Relaxed crystal structures

Sr2Nb5O9 (P4/mmm), relaxed in BEEF-vdW:
{"group": "P4/mmm", "cell": {"a": 4.185, "c": 12.154}, "sites": [["Sr", "2g", 0, 0, 0.1696], ["Nb", "1c", 0.5, 0.5, 0], ["Nb", "2e", 0, 0.5, 0.5], ["Nb", "2h", 0.5, 0.5, 0.3355], ["O", "1b", 0, 0, 0.5], ["O", "2f", 0, 0.5, 0], ["O", "2h", 0.5, 0.5, 0.1612], ["O", "4i", 0, 0.5, 0.3235]]}
